Relaxed structures: I4/mmm In(001) on Cmcm HfSi2(010)

5 cells of In(001) on 4 of HfSi2(010), with [2-10] along [001]; the film is strained by −1.3% and −1.6% in the plane and +3.4% along its normal. The learned potential PET-MAD placed the film on the substrate, for up to three pairs of terminations. DFT then relaxed up to 6 Å on each side of the interface, with the rest of the substrate held and the rest of the film rigid, and the same atoms of each slab alone.

The interface (Hf16In25Si32), relaxed in r2SCAN+rVV10:
73
Lattice="7.2765 0 0 0 7.299 0 0 0 38.4" pbc="T T F"
Si 2.727 1.825 6.884
Si 6.366 1.825 6.884
Si 2.727 5.474 6.884
Si 6.366 5.474 6.884
Hf 0.907 0 7.587
Hf 4.545 0 7.587
Hf 0.907 3.649 7.587
Hf 4.545 3.649 7.587
Si 2.725 0.003 9.66
Si 6.363 0.003 9.66
Si 0.908 1.827 9.655
Si 4.546 1.827 9.655
Si 2.725 3.652 9.66
Si 6.363 3.652 9.66
Si 0.908 5.477 9.655
Si 4.546 5.477 9.655
Hf 2.729 1.825 11.77
Hf 6.367 1.825 11.77
Hf 2.729 5.474 11.77
Hf 6.367 5.474 11.77
Si 0.91 0 12.529
Si 4.548 0 12.529
Si 0.91 3.65 12.529
Si 4.548 3.65 12.529
Si 2.729 0 14.081
Si 6.367 0 14.081
Si 2.729 3.65 14.081
Si 6.367 3.65 14.081
Hf 0.91 1.825 14.839
Hf 4.548 1.825 14.839
Hf 0.91 5.474 14.839
Hf 4.548 5.474 14.839
Si 4.542 0.001 16.978
Si 2.732 1.82 16.985
Si 6.359 1.816 16.974
Si 0.916 3.644 16.967
Si 4.539 3.655 16.966
Si 2.725 5.478 16.985
Si 6.374 5.48 16.974
Si 0.915 7.298 16.978
Hf 2.729 0 19.063
Hf 2.729 3.649 19.087
Hf 6.367 3.648 19.051
Hf 6.363 7.297 19.09
Si 0.868 1.854 19.9
Si 4.579 1.862 19.914
Si 0.875 5.432 19.908
Si 4.587 5.444 19.905
In 0.587 0.039 21.945
In 2.761 2.148 21.947
In 2.69 5.14 21.947
In 4.88 7.263 21.969
In 6.396 3.659 22.055
In 5.73 1.572 24.536
In 4.312 4.483 24.543
In 1.361 3.035 24.584
In 7.167 5.893 24.587
In 2.798 0.084 24.847
In 0.589 0.785 27.389
In 3.499 2.245 27.389
In 6.41 3.705 27.389
In 2.044 5.165 27.389
In 4.955 6.625 27.389
In 2.772 0.048 29.785
In 5.683 1.508 29.785
In 1.317 2.968 29.785
In 4.228 4.428 29.785
In 7.138 5.887 29.785
In 0.59 0.783 32.194
In 3.5 2.243 32.194
In 6.411 3.703 32.194
In 2.045 5.163 32.194
In 4.955 6.622 32.194

The strained slab of I4/mmm In(001) alone (In25), relaxed in r2SCAN+rVV10:
25
Lattice="7.2765 0 0 0 7.299 0 0 0 23.04" pbc="T T F"
In 3.567 0.331 6.41
In 6.478 1.791 6.41
In 2.112 3.251 6.41
In 5.023 4.71 6.41
In 0.657 6.17 6.41
In 1.385 1.06 8.912
In 4.295 2.519 8.912
In 7.206 3.979 8.912
In 2.84 5.439 8.912
In 5.75 6.899 8.912
In 3.568 0.332 11.519
In 6.479 1.792 11.519
In 2.113 3.252 11.519
In 5.024 4.712 11.519
In 0.658 6.171 11.519
In 1.386 1.055 13.915
In 4.296 2.515 13.915
In 7.207 3.974 13.915
In 2.841 5.434 13.915
In 5.752 6.894 13.915
In 3.569 0.33 16.325
In 6.479 1.79 16.325
In 2.114 3.25 16.325
In 5.024 4.709 16.325
In 0.658 6.169 16.325

The interface (Hf16In25Si32), relaxed in r2SCAN+rVV10:
73
Lattice="7.2765 0 0 0 7.299 0 0 0 38.4" pbc="T T F"
Si 2.729 0.003 7.064
Si 6.367 0.003 7.064
Si 0.906 1.823 7.055
Si 4.544 1.823 7.055
Si 2.729 3.653 7.064
Si 6.367 3.653 7.064
Si 0.906 5.472 7.055
Si 4.544 5.472 7.055
Hf 2.728 1.822 9.21
Hf 6.366 1.822 9.21
Hf 2.728 5.472 9.21
Hf 6.366 5.472 9.21
Si 0.909 3.647 9.87
Si 4.547 3.647 9.87
Si 0.909 7.297 9.87
Si 4.547 7.297 9.87
Si 2.729 0 11.447
Si 6.367 0 11.447
Si 2.729 3.65 11.447
Si 6.367 3.65 11.447
Hf 0.91 1.825 12.206
Hf 4.548 1.825 12.206
Hf 0.91 5.474 12.206
Hf 4.548 5.474 12.206
Si 0.91 0 14.306
Si 4.548 0 14.306
Si 2.729 1.825 14.308
Si 6.367 1.825 14.308
Si 0.91 3.65 14.306
Si 4.548 3.65 14.306
Si 2.729 5.474 14.308
Si 6.367 5.474 14.308
Hf 6.36 0.011 16.414
Hf 6.361 3.632 16.406
Hf 2.729 3.671 16.421
Hf 2.725 7.27 16.424
Si 0.936 1.833 17.175
Si 4.507 1.829 17.18
Si 0.849 5.458 17.284
Si 4.595 5.455 17.293
Si 6.357 1.836 18.673
Si 2.727 5.456 18.805
Si 2.722 1.808 18.868
Si 6.354 5.436 19.045
Hf 0.872 0.013 19.302
Hf 4.573 0.015 19.335
Hf 0.901 3.609 19.397
Hf 4.535 3.591 19.446
In 6.448 1.693 21.341
In 2.812 0.412 21.712
In 0.499 5.676 21.822
In 4.791 5.393 21.855
In 2.531 3.377 21.981
In 4.899 2.484 23.978
In 6.031 6.819 24.291
In 1.761 1.215 24.411
In 0.327 3.909 24.355
In 3.006 5.618 24.413
In 3.593 0.883 26.99
In 6.504 2.343 26.99
In 2.138 3.803 26.99
In 5.048 5.263 26.99
In 0.682 6.723 26.99
In 5.776 0.146 29.387
In 1.411 1.606 29.387
In 4.321 3.066 29.387
In 7.232 4.526 29.387
In 2.866 5.986 29.387
In 3.594 0.881 31.796
In 6.504 2.341 31.796
In 2.138 3.801 31.796
In 5.049 5.261 31.796
In 0.683 6.721 31.796

The interface (Hf16In25Si32), relaxed in r2SCAN+rVV10:
73
Lattice="7.2765 0 0 0 7.299 0 0 0 38.4" pbc="T T F"
Hf 2.725 3.647 7.089
Hf 6.364 3.647 7.089
Hf 2.725 7.297 7.089
Hf 6.364 7.297 7.089
Si 0.906 1.823 7.295
Si 4.545 1.823 7.295
Si 0.906 5.472 7.295
Si 4.545 5.472 7.295
Si 2.728 1.821 9.082
Si 6.366 1.821 9.082
Si 2.728 5.471 9.082
Si 6.366 5.471 9.082
Hf 0.909 3.647 9.925
Hf 4.547 3.647 9.925
Hf 0.909 7.296 9.925
Hf 4.547 7.296 9.925
Si 2.729 0 11.999
Si 6.367 0 11.999
Si 0.91 1.825 11.997
Si 4.548 1.825 11.997
Si 2.729 3.65 11.999
Si 6.367 3.65 11.999
Si 0.91 5.474 11.997
Si 4.548 5.474 11.997
Hf 2.729 1.825 14.099
Hf 6.367 1.825 14.099
Hf 2.729 5.474 14.099
Hf 6.367 5.474 14.099
Si 4.547 0.002 14.837
Si 0.909 3.648 14.835
Si 4.548 3.651 14.834
Si 0.911 7.297 14.837
Si 2.729 -0.001 16.39
Si 6.367 0 16.396
Si 2.729 3.65 16.389
Si 6.367 3.649 16.392
Hf 0.912 1.826 17.104
Hf 4.559 1.82 17.107
Hf 0.899 5.479 17.106
Hf 4.546 5.472 17.107
Si 0.896 0.003 19.239
Si 2.734 1.833 19.235
Si 2.72 5.463 19.237
Si 4.558 7.297 19.243
Si 0.932 3.637 19.347
Si 6.367 1.792 19.355
Si 4.523 3.658 19.353
Si 6.368 5.508 19.354
In 2.719 7.28 21.551
In 5.7 1.426 22.075
In 1.27 2.985 22.072
In 4.19 4.259 22.09
In 6.996 5.81 22.083
In 0.622 0.759 24.444
In 3.531 2.106 24.489
In 1.947 5.141 24.465
In 4.86 6.485 24.502
In 6.381 3.624 24.664
In 5.694 1.446 27.277
In 1.328 2.906 27.277
In 4.238 4.365 27.277
In 7.149 5.825 27.277
In 2.783 7.285 27.277
In 0.601 0.709 29.673
In 3.511 2.169 29.673
In 6.422 3.628 29.673
In 2.056 5.088 29.673
In 4.966 6.548 29.673
In 5.694 1.444 32.082
In 1.328 2.904 32.082
In 4.239 4.364 32.082
In 7.15 5.823 32.082
In 2.784 7.283 32.082
